Relaxed surfaces of GeSnSi2 (I-42d)

Miller indices refer to the conventional cell with roughly a = 5.8 Å, c = 11.5 Å. A slab's termination, or an adsorbate's site, needn't be the most stable one. Unless it was free, the lattice is the bulk crystal's, which may come from another functional.

A (001) slab (6 Ge, 12 Si and 6 Sn atoms), relaxed in r2SCAN with the first 12 atoms held:
24
Lattice="5.7895 0 0 0 5.7895 0 0 0 30.0979" pbc="T T F"
Si 4.342 1.6 11.454
Si 1.447 4.189 11.454
Sn 0 0 12.892
Ge 2.895 2.895 12.892
Si 1.6 1.447 14.33
Si 4.189 4.342 14.33
Ge 2.895 0 15.768
Sn 0 2.895 15.768
Si 4.342 1.294 17.206
Si 1.447 4.495 17.206
Ge 0 0 18.644
Sn 2.895 2.895 18.644
Sn 2.682 3.389 6.807
Ge 0.813 5.291 7.737
Si 1.479 1.642 8.496
Si 4.562 4.328 8.558
Ge 0.006 2.838 10.014
Sn 2.961 5.769 9.997
Si 1.246 1.418 20.096
Si 4.53 4.391 20.099
Ge 0.055 2.945 21.571
Sn 2.844 5.731 21.576
Si 3.622 2.286 22.32
Si 1.949 3.717 22.949

A (001) slab (12 Ge, 24 Si and 12 Sn atoms), relaxed in r2SCAN:
48
Lattice="5.7895 0 0 0 11.579 0 0 0 31.5359" pbc="T T F"
Si 1.849 3.654 7.316
Si 3.154 1.746 8.019
Sn 0.435 9.153 8.107
Sn 5.559 2.718 8.665
Ge 2.487 11.135 8.672
Ge 2.502 5.299 8.894
Si 1.584 7.348 9.814
Si 4.365 10.097 9.863
Si 1.588 1.462 10.083
Si 4.279 4.385 10.158
Ge 3.055 8.627 11.322
Ge 2.928 2.895 11.534
Sn 0.128 5.879 11.454
Sn 0.012 11.51 11.506
Si 1.576 9.914 12.815
Si 4.395 1.581 12.932
Si 1.512 4.229 12.926
Si 4.421 7.406 12.892
Ge 0.051 2.91 14.34
Sn 2.996 5.801 14.348
Ge 0.108 8.684 14.304
Sn 2.941 11.542 14.328
Si 4.584 10.12 15.738
Si 1.353 1.447 15.768
Si 4.584 4.354 15.797
Si 1.375 7.237 15.768
Sn 2.941 2.931 17.208
Ge 0.108 5.79 17.232
Sn 2.996 8.672 17.188
Ge 0.051 11.564 17.196
Si 4.395 1.314 18.604
Si 4.421 7.068 18.644
Si 1.512 10.245 18.61
Si 1.576 4.56 18.721
Ge 2.928 -0.001 20.002
Sn 0.012 2.964 20.03
Sn 0.128 8.595 20.082
Ge 3.055 5.847 20.214
Si 4.279 10.089 21.378
Si 1.588 1.433 21.453
Si 4.365 4.376 21.673
Si 1.584 7.126 21.722
Ge 2.502 9.174 22.642
Sn 5.559 0.176 22.871
Ge 2.487 3.339 22.864
Sn 0.435 5.32 23.429
Si 3.154 1.149 23.517
Si 1.849 10.82 24.22

A (100) slab (8 Ge, 16 Si and 8 Sn atoms), relaxed in r2SCAN:
32
Lattice="5.7895 0 0 0 11.504 0 0 0 25.859" pbc="T T F"
Si 1.696 7.794 7.462
Si 3.224 9.537 7.968
Sn 0.28 2.533 8.153
Sn 2.459 0.429 8.578
Ge 5.498 8.708 8.645
Ge 2.52 6.145 8.959
Si 1.55 4.145 9.921
Si 4.452 1.434 10.029
Si 4.396 7.092 10.024
Si 1.213 10.039 10.027
Ge 3 2.837 11.397
Sn 0.075 5.617 11.524
Sn 2.812 8.583 11.525
Ge 5.739 11.497 11.491
Si 1.488 1.402 12.698
Si 4.197 4.253 12.939
Si 4.487 10.005 12.92
Si 1.407 7.154 13.161
Sn 0.083 2.831 14.334
Sn 2.82 11.368 14.335
Ge 2.945 5.745 14.368
Ge 5.685 8.589 14.462
Si 4.288 1.34 15.835
Si 1.682 4.287 15.832
Si 4.232 7.186 15.83
Si 1.344 9.897 15.938
Ge 0.375 0.393 16.9
Ge 3.186 2.956 17.214
Sn 0.436 6.181 17.281
Sn 2.614 8.285 17.706
Si 5.46 3.785 17.891
Si 1.198 2.042 18.397

A (110) slab (12 Ge, 24 Si and 12 Sn atoms), relaxed in r2SCAN with the first 24 atoms held:
48
Lattice="8.1876 0 0 0 11.504 0 0 0 26.5614" pbc="T T F"
Si 2.155 1.438 11.126
Si 6.249 7.19 11.126
Sn 0 0 11.234
Ge 4.094 0 11.234
Ge 0 5.752 11.234
Sn 4.094 5.752 11.234
Si 6.033 1.438 11.342
Si 1.939 7.19 11.342
Si 8.079 4.314 13.173
Si 3.986 10.066 13.173
Sn 2.047 2.876 13.281
Ge 6.141 2.876 13.281
Ge 2.047 8.628 13.281
Sn 6.141 8.628 13.281
Si 4.202 4.314 13.389
Si 0.108 10.066 13.389
Si 6.249 1.438 15.219
Si 2.155 7.19 15.219
Ge 0 0 15.328
Sn 4.094 0 15.328
Sn 0 5.752 15.328
Ge 4.094 5.752 15.328
Si 1.939 1.438 15.436
Si 6.033 7.19 15.436
Sn 4.062 0.881 7.471
Ge 8.049 0.939 7.615
Ge 1.92 4.157 7.672
Si 6.012 6.228 8.617
Si 1.874 1.961 8.79
Si 4.158 4.655 8.844
Si 7.923 10.258 8.896
Sn 6.155 2.757 9.045
Si 7.985 4.777 9.009
Ge 6.059 8.66 9.117
Si 4.172 10.245 9.161
Sn 1.901 9.037 9.498
Sn 6.287 3.285 17.063
Ge 2.129 2.908 17.444
Si 4.015 4.493 17.401
Sn 2.032 8.509 17.516
Si 0.203 10.529 17.552
Si 0.264 4.506 17.665
Si 4.029 10.407 17.717
Si 6.314 7.713 17.772
Si 2.175 0.476 17.944
Ge 0.139 6.691 18.947
Ge 6.267 9.909 18.889
Sn 4.126 6.632 19.091

A (116) slab (12 Ge, 24 Si and 12 Sn atoms), relaxed in r2SCAN with the first 20 atoms held:
48
Lattice="8.1876 0 0 0 13.5616 0 0 0 24.698" pbc="T T F"
Ge 0 6.147 10.613
Sn 4.094 6.147 10.613
Ge 2.047 12.928 10.613
Sn 6.141 12.928 10.613
Si 6.033 1.928 11.001
Si 4.202 8.708 11.001
Si 2.155 1.732 11.093
Si 8.079 8.513 11.093
Sn 0 2.44 12.349
Ge 4.094 2.44 12.349
Sn 2.047 9.22 12.349
Ge 6.141 9.22 12.349
Si 0.108 5.001 12.737
Si 1.939 11.782 12.737
Si 3.986 4.805 12.829
Si 6.249 11.586 12.829
Ge 2.047 5.513 14.085
Sn 6.141 5.513 14.085
Ge 0 12.294 14.085
Sn 4.094 12.294 14.085
Sn 4.485 0.485 7.198
Ge 6.12 4.306 7.231
Ge 7.292 0.56 7.462
Si 7.982 2.813 7.819
Si 2.148 8.292 8.49
Si 6.149 8.386 8.635
Si 5.734 2.36 8.734
Sn 2.281 3.168 8.718
Sn 0.083 9.859 8.726
Ge 4.121 9.71 8.797
Si 6.263 5.982 9.118
Si 1.954 6.017 9.182
Si 4.022 12.246 9.23
Si 0.081 12.547 9.177
Si 8.118 1.069 14.517
Si 4.337 1.31 14.458
Si 5.992 8.154 14.558
Si 2.369 7.934 14.686
Sn 0.137 8.98 15.456
Si 7.231 3.689 15.68
Sn 2.131 1.576 15.789
Ge 6.24 1.481 15.968
Si 1.264 4.105 16.055
Ge 4.227 8.582 16.215
Si 0.169 11.438 16.332
Si 4.343 11.126 16.445
Ge 2.355 12.411 16.701
Sn 6.296 12.651 17.656

A (211) slab (20 Ge, 40 Si and 20 Sn atoms), relaxed in r2SCAN with the first 28 atoms held:
80
Lattice="10.8112 0 0 0.0801 14.1199 0 0 0 26.9098" pbc="T T F"
Ge 1.55 2.365 11.56
Ge 1.59 9.425 11.56
Si 2.212 4.657 11.943
Si 2.252 11.717 11.943
Sn 8.506 3.543 12.192
Sn 8.546 10.603 12.192
Si 9.332 5.96 12.641
Si 9.372 13.02 12.641
Sn 4.651 4.721 12.823
Sn 4.691 11.781 12.823
Si 5.518 0.077 13.072
Si 5.558 7.137 13.072
Ge 0.795 5.899 13.455
Ge 0.835 12.959 13.455
Si 1.499 1.131 13.637
Si 1.539 8.191 13.637
Ge 7.711 0.018 14.086
Ge 7.751 7.078 14.086
Si 8.373 2.31 14.469
Si 8.413 9.37 14.469
Sn 3.855 1.196 14.718
Sn 3.895 8.256 14.718
Si 4.681 3.612 15.167
Si 4.722 10.672 15.167
Sn 10.811 2.374 15.349
Sn 10.851 9.434 15.349
Si 0.908 4.79 15.598
Si 0.948 11.85 15.598
Sn 6.271 9.064 7.366
Ge 6.458 13.05 7.511
Sn 2.25 2.393 7.657
Si 7.857 11.135 7.945
Sn 3.461 10.137 7.985
Ge 10.16 10.311 8.094
Si 10.751 5.974 8.25
Si 7.941 2.926 8.474
Ge 10.295 3.575 8.472
Si 3.847 4.235 8.595
Ge 6.223 4.693 8.951
Si 7.106 0.695 9.134
Si 5.688 11.299 9.067
Si 10.849 12.349 9.057
Si 6.82 7.15 9.299
Sn 2.218 5.992 9.619
Sn 2.559 12.74 9.559
Si 3.122 1.276 9.956
Si 3.177 8.417 10.045
Sn 9.33 7.027 10.192
Sn 9.331 0.002 10.293
Si 10.206 9.53 10.494
Si 10.192 2.403 10.587
Ge 5.428 1.237 10.848
Ge 5.398 8.196 10.967
Si 6.136 3.522 11.12
Si 6.175 10.462 11.176
Ge 6.96 3.547 15.986
Ge 6.989 10.577 16.069
Si 7.694 5.837 16.199
Si 7.638 12.954 16.264
Ge 3.105 4.851 16.547
Ge 3.132 11.798 16.656
Si 3.712 7.167 17.048
Si 3.967 14.088 17.085
Sn 10.065 12.89 17.249
Sn 10.089 5.762 17.313
Si 10.764 1.211 17.708
Si 0.147 8.187 17.677
Sn 6.179 7.157 17.895
Ge 2.281 1.494 17.975
Si 7.085 2.56 18.215
Si 1.962 10.37 18.272
Si 6.957 9.744 18.446
Sn 6.353 14.014 18.385
Ge 9.364 9.693 18.549
Ge 9.533 3.019 18.707
Si 2.588 3.748 18.703
Ge 2.295 8.085 18.835
Sn 5.296 4.467 19.018
Si 10.843 11.38 19.234
Si 0.315 4.63 19.56

A (105) slab (20 Ge, 40 Si and 20 Sn atoms), relaxed in r2SCAN with the first 30 atoms held:
80
Lattice="11.579 0 0 -2.8948 15.5748 0 0 0 24.9707" pbc="T T F"
Sn 0 8.001 10.614
Sn 5.79 8.001 10.614
Si 1.447 3.577 10.825
Si 7.237 3.577 10.825
Ge 2.895 14.443 11.149
Ge 8.684 14.443 11.149
Si -1.6 9.877 11.416
Si 4.189 9.877 11.416
Ge 2.895 5.311 11.684
Ge 8.684 5.311 11.684
Si 4.342 0.602 12.007
Si 10.132 0.602 12.007
Sn 0 11.753 12.218
Sn 5.79 11.753 12.218
Si 1.6 7.187 12.485
Si 7.39 7.187 12.485
Sn 0 2.621 12.753
Sn 5.79 2.621 12.753
Si -1.447 13.771 12.963
Si 4.342 13.771 12.963
Ge 2.895 9.063 13.287
Ge 8.684 9.063 13.287
Si 4.189 4.497 13.554
Si 9.979 4.497 13.554
Ge 0 15.505 13.822
Ge 5.79 15.505 13.822
Si 1.447 10.797 14.145
Si 7.237 10.797 14.145
Sn 0 6.373 14.356
Sn 5.79 6.373 14.356
Ge 2.403 15.368 7.147
Sn 8.93 7.487 7.549
Sn 2.207 6.666 7.818
Ge 10.547 0.92 8.021
Si 8.316 4.943 7.986
Si 10.2 3.369 8.148
Sn 5.944 13.745 8.202
Sn 0.181 13.723 8.283
Si -0.501 11.081 8.407
Si 5.094 1.776 8.52
Si 5.337 11.129 8.503
Si 1.136 9.339 8.636
Si 6.986 9.308 8.648
Ge 5.997 4.165 8.87
Ge 0.382 4.792 8.991
Si 3.885 15.42 9.199
Si -1.805 15.47 9.224
Ge 3.013 10.715 9.478
Ge 8.797 10.744 9.504
Si 4.249 6 9.687
Si 9.958 5.989 9.759
Sn 8.705 1.526 10.028
Sn 2.939 1.594 10.038
Si 7.348 12.607 10.248
Si 1.6 12.594 10.293
Si 1.568 1.766 14.725
Si 7.366 1.785 14.697
Sn 2.944 12.774 14.928
Sn 8.709 12.847 14.943
Si 9.958 8.386 15.212
Si 4.255 8.375 15.281
Ge 3.027 3.631 15.478
Ge 8.81 3.645 15.475
Si 1.087 14.457 15.74
Si 6.792 14.536 15.767
Ge 0.393 9.569 15.982
Ge 6.003 10.204 16.099
Si 6.98 5.037 16.308
Si 1.18 5.07 16.336
Si 5.109 12.597 16.436
Si 5.359 3.192 16.525
Si -0.456 3.306 16.478
Sn 5.987 0.575 16.721
Sn 0.161 0.668 16.793
Si -1.371 10.993 16.816
Si 8.322 9.428 16.992
Ge -1.031 13.438 16.952
Sn 2.236 7.713 17.162
Sn 8.917 6.874 17.426
Ge 5.338 14.556 17.839

A (114) slab (10 Ge, 20 Si and 10 Sn atoms), relaxed in r2SCAN with the first 16 atoms held:
40
Lattice="8.1876 0 0 4.0938 10.0061 0 0 0 24.9942" pbc="T T F"
Sn 4.094 6.613 10.732
Ge 8.188 6.613 10.732
Si 4.202 9.203 10.67
Si 8.079 9.026 10.794
Si 6.033 2.525 11.847
Ge 6.141 9.941 11.909
Sn 10.234 9.941 11.909
Si 2.155 2.348 11.971
Si 8.296 5.853 13.023
Ge 4.094 3.263 13.085
Sn 8.188 3.263 13.085
Si 3.986 5.676 13.148
Si 6.033 9.181 14.2
Sn 6.141 6.591 14.262
Ge 10.234 6.591 14.262
Si 10.343 9.004 14.324
Sn 5.435 6.366 7.061
Ge 10.766 6.457 7.102
Si 10.355 8.63 7.826
Si 6.046 8.752 7.782
Si 4.249 2.669 7.931
Ge 12.273 9.993 8.321
Sn 4.125 0.047 8.367
Si 8.102 2.298 8.899
Si 10.15 5.963 9.446
Sn 2.209 3.316 9.487
Ge 6.023 3.283 9.525
Si 6.231 5.722 9.551
Si 4.054 2.581 15.429
Sn 8.212 9.988 15.44
Ge 4.123 9.905 15.459
Si 8.292 2.319 15.579
Ge 6.226 3.303 16.095
Si 9.957 5.82 16.552
Si 6.318 5.581 16.742
Sn 2.097 3.231 17.13
Sn 4.085 6.783 17.241
Si 7.105 8.485 17.223
Si 4.91 9.147 17.681
Ge 8.138 6.507 18.076
